Relaxed structures from a DFT study of the reaction BH3(g) → BH2* + H* (dissociative adsorption) at the two atoms of one dimer (bare Si and bare Si) on clean Si(001)-2×1, with one P atom just under the site

They can include metastable forms and reference structures, such as a clean host or a free molecule. Learned potentials proposed many of the starting structures, and made any amorphous part.

A slab (BH35PSi111, net moment 1 μB), relaxed in r2SCAN+rVV10 with the first 64 atoms held:
148
Lattice="15.3748 0 0 0 15.3748 0 0 0 25" pbc="T T F"
H 1.922 0.789 6
H 5.766 0.789 6
H 9.609 0.789 6
H 13.453 0.789 6
H 1.922 3.055 6
H 5.766 3.055 6
H 9.609 3.055 6
H 13.453 3.055 6
H 1.922 4.633 6
H 5.766 4.633 6
H 9.609 4.633 6
H 13.453 4.633 6
H 1.922 6.899 6
H 5.766 6.899 6
H 9.609 6.899 6
H 13.453 6.899 6
H 1.922 8.476 6
H 5.766 8.476 6
H 9.609 8.476 6
H 13.453 8.476 6
H 1.922 10.742 6
H 5.766 10.742 6
H 9.609 10.742 6
H 13.453 10.742 6
H 1.922 12.32 6
H 5.766 12.32 6
H 9.609 12.32 6
H 13.453 12.32 6
H 1.922 14.586 6
H 5.766 14.586 6
H 9.609 14.586 6
H 13.453 14.586 6
Si 1.922 1.922 6.968
Si 5.766 1.922 6.968
Si 9.609 1.922 6.968
Si 13.453 1.922 6.968
Si 1.922 5.766 6.968
Si 5.766 5.766 6.968
Si 9.609 5.766 6.968
Si 13.453 5.766 6.968
Si 1.922 9.609 6.968
Si 5.766 9.609 6.968
Si 9.609 9.609 6.968
Si 13.453 9.609 6.968
Si 1.922 13.453 6.968
Si 5.766 13.453 6.968
Si 9.609 13.453 6.968
Si 13.453 13.453 6.968
Si 0 1.922 8.327
Si 3.844 1.922 8.327
Si 7.687 1.922 8.327
Si 11.531 1.922 8.327
Si 0 5.766 8.327
Si 3.844 5.766 8.327
Si 7.687 5.766 8.327
Si 11.531 5.766 8.327
Si 0 9.609 8.327
Si 3.844 9.609 8.327
Si 7.687 9.609 8.327
Si 11.531 9.609 8.327
Si 0 13.453 8.327
Si 3.844 13.453 8.327
Si 7.687 13.453 8.327
Si 11.531 13.453 8.327
Si 3.901 0 9.679
Si 7.668 0.002 9.68
Si 11.586 0 9.687
Si 15.352 -0.001 9.687
Si 3.869 3.848 9.69
Si 7.641 3.841 9.68
Si 11.556 3.844 9.685
Si 15.321 3.844 9.682
Si 3.897 7.685 9.676
Si 7.668 7.687 9.671
Si 11.584 7.684 9.688
Si 15.354 7.687 9.685
Si 3.855 11.533 9.686
Si 7.635 11.532 9.686
Si 11.546 11.53 9.687
Si 15.303 11.53 9.686
Si 1.948 0.001 10.94
Si 1.902 3.846 10.946
Si 1.95 7.689 10.942
Si 9.616 7.686 10.944
Si 1.884 11.535 10.942
Si 9.626 15.371 10.944
Si 9.59 3.807 10.95
Si 9.585 11.532 10.956
Si 5.789 0.006 11.128
Si 5.761 3.832 11.141
Si 13.436 3.836 11.139
Si 5.795 7.702 11.117
Si 13.476 7.687 11.143
Si 5.74 11.547 11.133
Si 13.475 15.372 11.147
Si 13.417 11.528 11.153
Si 9.659 5.741 12.234
Si 1.93 1.922 12.268
Si 9.63 1.899 12.291
Si 1.96 5.77 12.271
Si 1.909 9.611 12.265
Si 9.608 9.598 12.262
Si 1.915 13.457 12.271
Si 9.619 13.461 12.26
Si 5.793 5.783 12.517
Si 13.471 5.758 12.537
Si 5.731 9.618 12.522
Si 5.757 13.469 12.543
Si 5.775 1.913 12.551
Si 13.456 1.922 12.555
Si 13.431 9.599 12.564
Si 13.434 13.453 12.562
P 7.858 5.72 13.679
Si 3.747 1.812 13.799
Si 11.434 1.813 13.812
Si 0.115 2.029 13.799
Si 7.8 2.063 13.794
Si 0.13 5.658 13.799
Si 11.436 5.826 13.785
Si 3.781 5.881 13.827
Si 3.722 9.507 13.797
Si 11.379 9.491 13.799
Si 0.096 9.71 13.806
Si 7.753 9.66 13.756
Si 0.096 13.349 13.804
Si 7.796 13.458 13.774
Si 3.733 13.571 13.802
Si 11.391 13.559 13.796
Si 0.991 -0.001 14.537
Si 2.882 3.845 14.537
Si 1.001 7.688 14.538
Si 8.724 7.683 14.451
Si 2.851 11.541 14.533
Si 8.726 0.074 14.556
Si 10.603 3.831 14.606
Si 10.711 11.527 14.746
Si 8.365 11.545 15.013
Si 8.307 3.937 15.21
Si 10.903 7.639 15.243
Si 3.217 0.005 15.266
Si 10.94 -0.002 15.27
Si 0.656 3.844 15.255
Si 3.229 7.7 15.273
Si 0.628 11.531 15.253
H 10.887 11.519 16.349
B 9.517 11.514 16.688
H 9.505 10.466 17.265
H 9.51 12.548 17.291

A slab (BH35PSi111, net moment 1 μB), relaxed in r2SCAN+rVV10 with the first 64 atoms held:
148
Lattice="15.3748 0 0 0 15.3748 0 0 0 25" pbc="T T F"
H 1.922 0.789 6
H 5.766 0.789 6
H 9.609 0.789 6
H 13.453 0.789 6
H 1.922 3.055 6
H 5.766 3.055 6
H 9.609 3.055 6
H 13.453 3.055 6
H 1.922 4.633 6
H 5.766 4.633 6
H 9.609 4.633 6
H 13.453 4.633 6
H 1.922 6.899 6
H 5.766 6.899 6
H 9.609 6.899 6
H 13.453 6.899 6
H 1.922 8.476 6
H 5.766 8.476 6
H 9.609 8.476 6
H 13.453 8.476 6
H 1.922 10.742 6
H 5.766 10.742 6
H 9.609 10.742 6
H 13.453 10.742 6
H 1.922 12.32 6
H 5.766 12.32 6
H 9.609 12.32 6
H 13.453 12.32 6
H 1.922 14.586 6
H 5.766 14.586 6
H 9.609 14.586 6
H 13.453 14.586 6
Si 1.922 1.922 6.968
Si 5.766 1.922 6.968
Si 9.609 1.922 6.968
Si 13.453 1.922 6.968
Si 1.922 5.766 6.968
Si 5.766 5.766 6.968
Si 9.609 5.766 6.968
Si 13.453 5.766 6.968
Si 1.922 9.609 6.968
Si 5.766 9.609 6.968
Si 9.609 9.609 6.968
Si 13.453 9.609 6.968
Si 1.922 13.453 6.968
Si 5.766 13.453 6.968
Si 9.609 13.453 6.968
Si 13.453 13.453 6.968
Si 0 1.922 8.327
Si 3.844 1.922 8.327
Si 7.687 1.922 8.327
Si 11.531 1.922 8.327
Si 0 5.766 8.327
Si 3.844 5.766 8.327
Si 7.687 5.766 8.327
Si 11.531 5.766 8.327
Si 0 9.609 8.327
Si 3.844 9.609 8.327
Si 7.687 9.609 8.327
Si 11.531 9.609 8.327
Si 0 13.453 8.327
Si 3.844 13.453 8.327
Si 7.687 13.453 8.327
Si 11.531 13.453 8.327
Si 3.906 -0.001 9.68
Si 11.584 0 9.693
Si 15.35 0 9.691
Si 3.865 3.847 9.688
Si 7.635 3.841 9.676
Si 11.556 3.843 9.684
Si 15.318 3.843 9.682
Si 3.902 7.686 9.679
Si 7.669 7.69 9.674
Si 11.58 7.683 9.691
Si 15.353 7.686 9.689
Si 3.858 11.533 9.684
Si 7.627 11.532 9.68
Si 11.553 11.533 9.679
Si 15.311 11.532 9.681
Si 7.676 15.373 9.688
Si 1.951 0.002 10.938
Si 1.898 3.846 10.945
Si 9.586 3.809 10.936
Si 1.952 7.689 10.942
Si 1.889 11.535 10.94
Si 9.587 11.539 10.93
Si 9.633 -0.001 10.966
Si 9.615 7.686 10.954
Si 5.794 -0.001 11.134
Si 5.756 3.828 11.136
Si 13.435 3.831 11.14
Si 5.799 7.706 11.128
Si 13.471 7.682 11.147
Si 5.737 11.541 11.134
Si 13.426 11.536 11.14
Si 13.472 0.005 11.155
Si 9.64 5.733 12.23
Si 9.584 9.627 12.245
Si 1.926 1.922 12.269
Si 9.622 1.913 12.297
Si 1.957 5.77 12.272
Si 1.919 9.612 12.265
Si 9.597 13.442 12.278
Si 1.92 13.457 12.267
Si 5.777 1.912 12.547
Si 5.797 5.773 12.516
Si 13.461 5.751 12.543
Si 5.755 9.624 12.54
Si 13.454 9.613 12.545
Si 5.768 13.458 12.55
Si 13.438 1.926 12.574
Si 13.446 13.452 12.56
P 7.854 5.675 13.679
Si 3.749 1.812 13.793
Si 11.402 1.875 13.821
Si 0.11 2.03 13.803
Si 7.791 2.069 13.803
Si 0.126 5.654 13.802
Si 11.412 5.721 13.774
Si 3.782 5.876 13.823
Si 3.734 9.508 13.797
Si 11.404 9.589 13.767
Si 0.107 9.716 13.806
Si 7.793 9.732 13.762
Si 0.106 13.35 13.805
Si 7.788 13.359 13.813
Si 3.739 13.565 13.797
Si 11.415 13.567 13.816
Si 1.003 0.002 14.535
Si 8.664 0.037 14.536
Si 2.883 3.842 14.538
Si 1.001 7.686 14.535
Si 2.854 11.539 14.535
Si 8.486 7.661 14.634
Si 10.482 11.574 14.555
Si 10.643 3.823 14.885
Si 10.809 7.653 14.96
Si 10.881 0.023 15.216
Si 3.229 0.003 15.261
Si 0.658 3.843 15.259
Si 8.251 3.932 15.266
Si 3.228 7.698 15.266
Si 0.631 11.534 15.26
Si 8.265 11.524 15.277
H 8.23 7.478 16.207
B 9.609 7.556 16.603
H 9.649 6.488 17.141
H 9.498 8.562 17.24
